Relaxed point defects in Zn3CdSe4 (P-43m)

Each is one defect in a periodic cell, named by the atoms that it adds and removes. Nearby atoms may have rearranged, and its site needn't be the most stable one. Unless it was free, the lattice is the bulk crystal's, which may come from another functional.

One Se vacancy (Cd8Se31Zn24), relaxed in HSE06:
63
Lattice="11.6207 0 0 0 11.6207 0 0 0 11.6207" pbc="T T T"
Cd 5.799 5.799 0.01
Zn 8.795 8.795 0.021
Cd 0.591 0.591 0.591
Se 10.25 10.25 1.431
Se 7.339 1.506 1.506
Se 4.23 4.23 1.486
Se 10.082 4.29 1.477
Se 1.506 7.339 1.506
Se 7.344 7.344 1.489
Se 4.29 10.082 1.477
Zn 5.801 2.869 2.869
Zn 11.496 2.913 2.913
Zn 2.869 5.801 2.869
Zn 8.693 5.811 2.898
Zn 5.811 8.693 2.898
Zn 11.553 8.736 2.854
Zn 2.913 11.496 2.913
Zn 8.736 11.553 2.854
Se 4.23 1.486 4.23
Se 1.486 4.23 4.23
Se 10.082 1.477 4.29
Se 7.299 4.272 4.272
Se 4.272 7.299 4.272
Se 10.098 7.316 4.286
Se 1.477 10.082 4.29
Se 7.316 10.098 4.286
Cd 5.799 0.01 5.799
Zn 2.869 2.869 5.801
Zn 8.693 2.898 5.811
Cd 0.01 5.799 5.799
Cd 5.802 5.802 5.802
Zn 2.898 8.693 5.811
Zn 8.716 8.716 5.814
Cd 11.619 11.619 5.829
Se 1.506 1.506 7.339
Se 7.344 1.489 7.344
Se 4.272 4.272 7.299
Se 10.098 4.286 7.316
Se 1.489 7.344 7.344
Se 7.318 7.318 7.318
Se 4.286 10.098 7.316
Se 10.107 10.107 7.339
Zn 5.811 2.898 8.693
Zn 11.553 2.854 8.736
Zn 2.898 5.811 8.693
Zn 8.716 5.814 8.716
Zn 5.814 8.716 8.716
Zn 2.854 11.553 8.736
Zn 8.795 0.021 8.795
Zn 0.021 8.795 8.795
Se 4.29 1.477 10.082
Se 1.477 4.29 10.082
Se 7.316 4.286 10.098
Se 4.286 7.316 10.098
Se 10.107 7.339 10.107
Se 7.339 10.107 10.107
Se 10.25 1.431 10.25
Se 1.431 10.25 10.25
Zn 2.913 2.913 11.496
Zn 8.736 2.854 11.553
Cd 11.619 5.829 11.619
Zn 2.854 8.736 11.553
Cd 5.829 11.619 11.619
